Relaxed structures from a DFT study of these cases:
- Zn in place of one Al atom in the top plane of the Al/Ni-terminated NiAl(110) surface
- Zn in place of one Al atom 2.1 Å below the Al/Ni-terminated NiAl(110) surface
- Zn in place of one Al atom 4.2 Å below the Al/Ni-terminated NiAl(110) surface

They can include metastable forms, forms that only their symmetry keeps from distorting, and reference structures, such as a clean host or a free molecule. Many lattices were held, and may come from another functional. Learned potentials proposed many of the starting structures, and made any amorphous part.

A slab (35 Al, 36 Ni and 1 Zn atoms), relaxed in rev-vdW-DF2 with the first 24 atoms held:
72
Lattice="8.6358 0 0 -2.8786 8.1419 0 0 0 23.7" pbc="T T F"
Ni 0 0 5.5
Al 6.237 0.678 5.5
Ni 3.838 1.357 5.5
Al 1.439 2.035 5.5
Ni -0.96 2.714 5.5
Al 5.277 3.392 5.5
Ni 2.879 4.071 5.5
Al 0.48 4.75 5.5
Ni -1.919 5.428 5.5
Al 4.318 6.106 5.5
Ni 1.919 6.785 5.5
Al -0.48 7.463 5.5
Al 4.318 0 7.535
Ni 1.919 0.678 7.535
Al -0.48 1.357 7.535
Ni 5.757 2.035 7.535
Al 3.358 2.714 7.535
Ni 0.959 3.392 7.535
Al -1.439 4.071 7.535
Ni 4.798 4.75 7.535
Al 2.399 5.428 7.535
Ni 0 6.106 7.535
Al -2.399 6.785 7.535
Ni 3.838 7.463 7.535
Ni 0.002 0 9.562
Al 6.237 0.677 9.568
Ni 3.838 1.357 9.565
Al 1.44 2.037 9.568
Ni 7.675 2.714 9.562
Al 5.277 3.393 9.568
Ni 2.88 4.073 9.565
Al 0.48 4.749 9.568
Ni -1.919 5.428 9.562
Al 4.318 6.107 9.568
Ni 1.919 6.783 9.565
Al -0.479 7.463 9.567
Ni 1.921 0.68 11.603
Al -0.479 1.357 11.593
Ni 5.756 2.034 11.603
Al 3.358 2.716 11.6
Ni 0.958 3.396 11.611
Al -1.439 4.07 11.596
Ni 4.796 4.753 11.609
Al 2.399 5.428 11.602
Ni 0.003 6.103 11.609
Al -2.398 6.785 11.596
Ni 3.84 7.46 11.611
Al 1.44 8.14 11.6
Ni 0 0.001 13.609
Al 6.236 0.682 13.636
Ni 3.838 1.357 13.617
Al 1.439 2.032 13.636
Ni 7.676 2.712 13.609
Al 5.28 3.391 13.636
Ni 2.88 4.063 13.612
Ni -1.919 5.427 13.606
Ni 1.918 6.792 13.612
Al -0.483 7.465 13.636
Al 0.482 4.751 13.659
Al 4.316 6.104 13.659
Ni 1.922 0.678 15.566
Ni 5.753 2.035 15.566
Ni 0.951 3.357 15.564
Ni 4.826 4.726 15.564
Ni -0.029 6.129 15.564
Ni 3.846 7.499 15.564
Al 8.155 1.357 15.758
Al 3.355 2.721 15.757
Al -1.436 4.071 15.756
Zn 2.398 5.428 15.799
Al 6.232 6.785 15.755
Al 1.441 8.134 15.757

A slab (35 Al, 36 Ni and 1 Zn atoms), relaxed in rev-vdW-DF2 with the first 24 atoms held:
72
Lattice="8.6358 0 0 -2.8786 8.1419 0 0 0 23.7" pbc="T T F"
Ni 0 0 5.5
Al 6.237 0.678 5.5
Ni 3.838 1.357 5.5
Al 1.439 2.035 5.5
Ni -0.96 2.714 5.5
Al 5.277 3.392 5.5
Ni 2.879 4.071 5.5
Al 0.48 4.75 5.5
Ni -1.919 5.428 5.5
Al 4.318 6.106 5.5
Ni 1.919 6.785 5.5
Al -0.48 7.463 5.5
Al 4.318 0 7.535
Ni 1.919 0.678 7.535
Al -0.48 1.357 7.535
Ni 5.757 2.035 7.535
Al 3.358 2.714 7.535
Ni 0.959 3.392 7.535
Al -1.439 4.071 7.535
Ni 4.798 4.75 7.535
Al 2.399 5.428 7.535
Ni 0 6.106 7.535
Al -2.399 6.785 7.535
Ni 3.838 7.463 7.535
Ni 0.003 0.002 9.561
Al 6.238 0.675 9.564
Ni 3.838 1.358 9.566
Al 1.441 2.037 9.569
Ni -0.959 2.714 9.565
Al 5.277 3.393 9.565
Ni 2.878 4.07 9.566
Al 0.478 4.748 9.568
Ni -1.919 5.427 9.566
Al 4.317 6.11 9.564
Ni 1.917 6.783 9.561
Al -0.48 7.464 9.568
Ni 1.922 0.682 11.607
Al -0.477 1.356 11.598
Ni 5.764 2.012 11.577
Al 3.369 2.719 11.608
Ni 0.96 3.392 11.607
Al 7.186 4.066 11.607
Ni 4.791 4.773 11.578
Al 2.396 5.429 11.598
Ni -0.003 6.103 11.607
Al -2.397 6.789 11.598
Ni 3.838 7.463 11.608
Al 1.438 8.137 11.598
Al 6.233 0.688 13.638
Ni 3.824 1.336 13.62
Al 1.437 2.034 13.643
Ni -0.939 2.707 13.62
Zn 5.277 3.392 13.608
Ni 2.857 4.077 13.62
Al 0.481 4.75 13.643
Ni -1.906 5.448 13.62
Al 4.32 6.097 13.638
Ni 1.922 6.786 13.619
Al -0.48 7.463 13.643
Ni 5.754 8.14 13.618
Ni 1.919 0.68 15.571
Ni 5.76 2.023 15.573
Ni 0.959 3.392 15.572
Ni 4.793 4.761 15.573
Ni -0.001 6.105 15.571
Ni 3.837 7.464 15.561
Al 3.364 2.717 15.747
Al 7.188 4.068 15.747
Al 4.318 -0.001 15.761
Al 8.154 1.357 15.762
Al 2.398 5.429 15.762
Al 6.234 6.786 15.761

A slab (35 Al, 36 Ni and 1 Zn atoms), relaxed in rev-vdW-DF2 with the first 24 atoms held:
72
Lattice="8.6358 0 0 -2.8786 8.1419 0 0 0 23.7" pbc="T T F"
Ni 0 0 5.5
Al 6.237 0.678 5.5
Ni 3.838 1.357 5.5
Al 1.439 2.035 5.5
Ni -0.96 2.714 5.5
Al 5.277 3.392 5.5
Ni 2.879 4.071 5.5
Al 0.48 4.75 5.5
Ni -1.919 5.428 5.5
Al 4.318 6.106 5.5
Ni 1.919 6.785 5.5
Al -0.48 7.463 5.5
Al 4.318 0 7.535
Ni 1.919 0.678 7.535
Al -0.48 1.357 7.535
Ni 5.757 2.035 7.535
Al 3.358 2.714 7.535
Ni 0.959 3.392 7.535
Al -1.439 4.071 7.535
Ni 4.798 4.75 7.535
Al 2.399 5.428 7.535
Ni 0 6.106 7.535
Al -2.399 6.785 7.535
Ni 3.838 7.463 7.535
Ni 3.844 1.337 9.54
Ni 2.872 4.09 9.54
Ni 0.003 0.003 9.562
Al 6.239 0.678 9.566
Al 1.45 2.04 9.577
Ni -0.96 2.714 9.563
Al 5.266 3.388 9.577
Al 0.477 4.75 9.566
Ni 6.713 5.424 9.562
Al 4.319 6.109 9.566
Ni 1.919 6.785 9.568
Al -0.481 7.46 9.566
Al 4.312 0.012 11.599
Ni 1.903 0.654 11.607
Al -0.479 1.355 11.598
Ni 5.782 2.025 11.607
Zn 3.357 2.714 11.594
Ni 0.933 3.402 11.607
Al 7.194 4.071 11.598
Ni 4.812 4.773 11.607
Al 2.403 5.415 11.599
Ni 0.004 6.107 11.606
Al -2.399 6.784 11.599
Ni 3.833 7.461 11.606
Ni 0.001 0.002 13.619
Al 6.237 0.676 13.643
Ni 3.843 1.336 13.639
Al 1.448 2.04 13.631
Ni 7.674 2.713 13.617
Al 5.263 3.387 13.631
Ni 2.87 4.09 13.639
Al 0.475 4.75 13.643
Ni 6.711 5.424 13.619
Al 4.316 6.109 13.644
Ni 1.917 6.784 13.612
Al -0.482 7.459 13.644
Ni 1.913 0.681 15.565
Ni 5.754 2.038 15.565
Ni 0.956 3.388 15.565
Ni 4.796 4.745 15.565
Ni -0.006 6.104 15.57
Ni 3.837 7.464 15.57
Al 8.152 1.358 15.758
Al 3.354 2.713 15.756
Al 7.192 4.069 15.758
Al 2.394 5.428 15.756
Al 6.233 6.784 15.759
Al 1.435 8.14 15.756
